Relaxed surfaces of LiInGeO4 (P4122)

Miller indices refer to the conventional cell with roughly a = 6.0 Å, c = 8.5 Å. A slab's termination, or an adsorbate's site, needn't be the most stable one. Unless it was free, the lattice is the bulk crystal's, which may come from another functional.

A (001) slab (8 Ge, 8 In, 8 Li and 32 O atoms), relaxed in r2SCAN+rVV10 with the first 23 atoms held:
56
Lattice="5.9883 0 0 0 5.9883 0 0 0 31.0703" pbc="T T F"
Ge 1.527 1.527 12.363
O 1.474 0.126 13.423
O 4.514 0.126 13.4
O 1.515 3.016 13.366
In 2.994 4.664 13.411
Li 0 4.814 13.411
O 4.473 3.016 13.457
Ge 4.461 1.527 14.459
Li 1.175 0 15.507
O 2.972 1.515 15.461
O 5.863 1.474 15.518
In 1.324 2.994 15.507
O 5.863 4.514 15.495
O 2.972 4.473 15.552
Ge 4.461 4.461 16.554
Li 0 1.175 17.602
In 2.994 1.324 17.602
O 1.515 2.972 17.648
O 4.473 2.972 17.557
O 1.474 5.863 17.591
O 4.514 5.863 17.614
Ge 1.527 4.461 18.65
O 3.016 4.473 19.652
O 3.962 4.392 6.651
Ge 4.306 4.485 8.237
In 2.881 1.415 9.224
O 1.498 2.983 9.228
O 4.461 2.95 9.17
O 1.506 5.854 9.184
O 4.489 5.976 9.163
Li 0.087 1.264 9.266
Ge 1.532 4.433 10.23
Li 4.784 0.012 11.302
O 0.127 1.472 11.304
In 4.669 2.992 11.327
O 0.112 4.527 11.283
O 3.029 4.477 11.259
O 3.016 1.513 11.367
O 0.063 1.449 19.624
Li 4.715 5.957 19.637
O 3.036 1.487 19.726
In 4.633 2.993 19.723
O 0.094 4.515 19.667
Ge 1.495 1.514 20.637
Li 0.1 4.851 21.55
O 1.46 2.987 21.618
O 1.471 0.151 21.717
O 4.558 0.028 21.898
O 4.478 3.003 21.926
In 2.966 4.639 21.902
Ge 4.436 1.477 22.915
In 1.399 2.743 23.749
Li 1.439 0.146 23.765
O 2.983 1.406 23.875
O 2.201 4.523 23.869
O 5.866 1.443 23.964

A (210) slab (16 Ge, 16 In, 16 Li and 64 O atoms), relaxed in r2SCAN+rVV10 with the first 40 atoms held:
112
Lattice="8.3822 0 0 0 13.3904 0 0 0 25.1043" pbc="T T F"
O 2.141 2.671 10.571
O 2.084 9.45 10.646
Ge 1.048 12.761 10.557
Li 6.287 11.238 10.925
O 8.371 11.484 11.137
O 0.011 4.809 11.177
O 4.203 11.259 11.249
O 4.18 4.585 11.29
Li 2.096 4.831 11.502
O 6.275 6.619 11.781
O 2.05 0.026 11.894
O 6.332 0.007 11.855
Ge 5.239 3.307 11.869
Ge 3.143 10.029 11.923
Li 4.191 6.407 12.027
O 2.107 6.731 12.005
In 4.191 13.235 11.96
In 6.287 8.626 12.397
O 4.237 1.981 12.546
O 8.337 2.02 12.526
O 0.046 8.731 12.559
O 4.146 8.693 12.578
In 2.096 2.086 12.707
O 6.298 3.981 13.099
Li 0 4.306 13.077
In 0 10.867 13.144
Ge 7.334 0.683 13.181
Ge 1.048 7.405 13.235
O 2.141 10.706 13.249
O 6.241 10.686 13.21
O 2.084 4.094 13.324
Li 6.287 5.881 13.603
O 8.371 6.128 13.815
O 4.203 5.903 13.927
O 0.011 12.843 13.855
O 4.18 12.619 13.968
Li 2.096 12.865 14.18
O 6.275 1.262 14.459
O 6.332 8.041 14.533
Ge 5.239 11.341 14.547
O 0.511 6.137 6.828
O 7.461 12.173 6.86
Li 0.402 2.652 7.234
In 8.366 8.092 7.53
O 6.378 7.725 7.697
In 0.342 0.099 7.846
O 1.883 1.56 7.844
O 7.203 1.623 7.883
Ge 6.724 11.113 8.046
O 1.877 8.501 8.085
O 5.172 10.144 8.063
Li 6.458 3.397 8.293
Ge 0.751 5.448 8.363
O 8.062 10.054 8.442
O 4.171 3.175 8.478
O 0.144 3.847 8.52
Li 1.638 10.29 8.623
Ge 5.539 8.587 8.938
O 1.765 12.225 9.045
Ge 3.03 2.011 9.121
O 6.318 5.158 9.217
O 2.296 5.527 9.228
In 4.305 5.124 9.25
Li 4.082 11.824 9.29
O 6.085 12.17 9.301
In 6.166 0.807 9.542
O 0.039 6.808 9.512
O 4.356 7.404 9.565
O 4.034 0.654 9.76
In 2.255 7.573 9.911
O 0.015 0.678 9.982
In 0.009 2.827 10.411
O 6.381 9.244 10.388
Li 0 9.703 10.361
O 6.243 2.681 10.532
Ge 7.215 5.895 10.519
Ge 3.024 4.817 14.585
O 2.052 8.031 14.572
Li 4.191 1.009 14.743
O 2.19 1.469 14.716
In 4.2 7.885 14.693
O 4.206 10.035 15.123
In 6.446 3.139 15.194
O 8.226 10.059 15.344
O 0.165 3.308 15.54
O 4.23 3.905 15.593
In 1.975 9.906 15.562
O 1.894 11.933 15.803
Li 8.274 12.279 15.814
O 6.487 5.185 15.877
In 0.113 5.588 15.854
O 2.127 5.555 15.887
Ge 7.221 8.701 15.983
O 5.956 11.878 16.059
Ge 1.348 2.125 16.166
Li 5.829 0.422 16.481
O 4.335 6.865 16.584
O 8.362 7.538 16.627
O 3.871 0.658 16.662
Ge 4.943 5.265 16.741
Li 2.266 7.316 16.812
O 0.981 0.568 17.041
O 6.068 2.211 17.019
Ge 2.533 12.99 17.059
O 3.012 9.089 17.221
O 6.074 9.152 17.26
In 4.533 10.613 17.258
O 2.187 2.987 17.408
In 4.175 2.621 17.574
Li 4.593 8.06 17.87
O 3.27 11.93 18.244
O 4.702 4.575 18.276

A (101) slab (12 Ge, 12 In, 12 Li and 48 O atoms), relaxed in r2SCAN+rVV10 with the first 34 atoms held:
84
Lattice="5.9883 0 0 0 10.3015 0 0 0 28.9579" pbc="T T F"
Li 0 4.433 11.78
In 2.994 4.346 11.902
In 4.664 1.67 12.043
Li 1.175 6.82 12.043
In 2.994 9.295 12.184
Li 0 9.208 12.305
O 1.515 3.35 13.217
O 5.863 5.954 13.236
O 0.126 0.777 13.273
O 3.016 0.847 13.272
O 4.473 3.424 13.27
O 2.972 5.977 13.302
O 1.474 8.443 13.356
O 4.514 8.462 13.37
Ge 1.527 1.67 13.845
Ge 4.461 6.785 13.895
In 1.324 5.08 14.479
Li 4.814 10.231 14.479
Ge 4.461 3.375 15.063
Ge 1.527 8.49 15.113
O 1.474 1.717 15.602
O 4.514 1.698 15.588
O 2.972 4.183 15.656
O 5.863 4.206 15.722
O 4.473 6.735 15.688
O 1.515 6.809 15.741
O 3.016 9.313 15.685
O 0.126 9.383 15.685
Li 0 0.951 16.653
In 2.994 0.865 16.774
Li 1.175 3.339 16.915
In 4.664 8.49 16.915
In 2.994 5.814 17.056
Li 0 5.727 17.178
Li 4.475 5.563 7.545
Li 0.316 2.448 7.646
Li 1.707 0.159 7.694
O 5.984 4.255 8.169
O 2.95 4.489 8.201
O 4.707 1.557 8.291
O 1.294 6.705 8.266
O 3.079 9.473 8.448
O 0.102 9.594 8.388
O 1.723 1.776 8.535
O 4.575 7.055 8.533
Ge 1.426 5.075 8.87
Ge 4.566 10.226 8.973
In 4.349 3.348 9.221
In 1.459 8.397 9.443
Ge 1.513 1.598 10.214
Ge 4.533 6.9 10.244
O 0.083 2.55 10.749
O 1.451 5.067 10.663
O 4.523 5.124 10.696
O 3.043 2.502 10.814
O 4.491 10.238 10.816
O 2.992 7.597 10.864
O 5.952 7.699 10.904
O 1.529 10.259 10.883
O 0.054 2.362 17.955
O 1.526 0.001 18.104
O 2.99 2.5 18.085
O 3.012 7.703 18.124
O 0.094 7.639 18.171
O 4.49 10.271 18.214
O 4.446 4.884 18.328
O 1.412 5.072 18.293
Ge 4.586 3.117 18.516
Ge 1.51 8.605 18.512
In 1.431 1.872 19.523
Ge 4.529 10.269 20.024
Ge 1.37 5.102 20.069
O 4.899 2.948 20.24
Li 3.209 7.609 20.158
Li 5.799 7.543 20.272
O 1.507 8.367 20.261
O 0.096 0.635 20.639
O 3.025 0.767 20.601
O 1.937 3.546 20.637
In 4.174 4.721 20.76
O 5.934 5.772 20.826
O 2.696 6.034 20.819
O 4.478 8.717 20.755
In 1.643 9.859 21.647

A (001) slab (12 Ge, 12 In, 12 Li and 48 O atoms), relaxed in r2SCAN+rVV10 with the first 34 atoms held:
84
Lattice="5.9883 0 0 0 5.9883 0 0 0 39.4524" pbc="T T F"
Li 1.175 0 15.507
O 2.972 1.515 15.461
O 5.863 1.474 15.518
In 1.324 2.994 15.507
O 5.863 4.514 15.495
O 2.972 4.473 15.552
Ge 4.461 4.461 16.554
Li 0 1.175 17.602
In 2.994 1.324 17.602
O 1.515 2.972 17.648
O 4.473 2.972 17.557
O 1.474 5.863 17.591
O 4.514 5.863 17.614
Ge 1.527 4.461 18.65
Li 4.814 0 19.698
O 0.126 1.474 19.686
O 3.016 1.515 19.743
In 4.664 2.994 19.698
O 0.126 4.514 19.709
O 3.016 4.473 19.652
Ge 1.527 1.527 20.745
O 1.515 3.016 21.748
O 1.474 0.126 21.805
O 4.514 0.126 21.782
O 4.473 3.016 21.839
In 2.994 4.664 21.793
Li 0 4.814 21.793
Ge 4.461 1.527 22.841
O 2.972 1.515 23.843
Li 1.175 0 23.889
O 5.863 1.474 23.9
In 1.324 2.994 23.889
O 2.972 4.473 23.934
O 5.863 4.514 23.877
O 3.954 4.381 6.661
Ge 4.304 4.477 8.245
In 2.883 1.409 9.229
O 4.464 2.943 9.177
O 1.499 2.976 9.23
O 1.508 5.849 9.186
O 4.492 5.971 9.166
Li 0.09 1.261 9.268
Ge 1.533 4.427 10.23
Li 4.789 0.008 11.302
O 0.133 1.465 11.309
In 4.674 2.983 11.335
O 0.114 4.523 11.284
O 3.033 4.47 11.256
O 3.019 1.506 11.373
Ge 1.532 1.521 12.372
O 1.473 0.12 13.43
O 4.513 0.125 13.401
O 1.51 3.017 13.363
In 2.993 4.662 13.402
Li 5.987 4.82 13.405
O 4.473 3.014 13.466
Ge 4.461 1.523 14.463
Ge 4.461 4.452 24.94
Li 5.987 1.164 26.006
In 3.013 1.333 25.966
O 1.532 2.977 26.041
O 4.47 2.984 25.961
O 1.493 5.865 25.997
O 4.51 5.856 25.99
Ge 1.543 4.46 27.052
O 0.058 1.45 28.019
Li 4.704 5.956 28.037
O 3.034 1.489 28.106
In 4.629 2.995 28.137
O 0.095 4.514 28.055
O 3.004 4.475 28.109
Ge 1.497 1.513 29.027
Li 0.104 4.857 29.94
O 1.455 2.982 30.017
O 1.469 0.156 30.117
O 4.556 0.027 30.303
O 4.473 3 30.339
In 2.962 4.641 30.328
Ge 4.429 1.472 31.325
In 1.388 2.734 32.145
Li 1.42 0.142 32.173
O 2.974 1.399 32.28
O 2.178 4.518 32.28
O 5.856 1.436 32.377
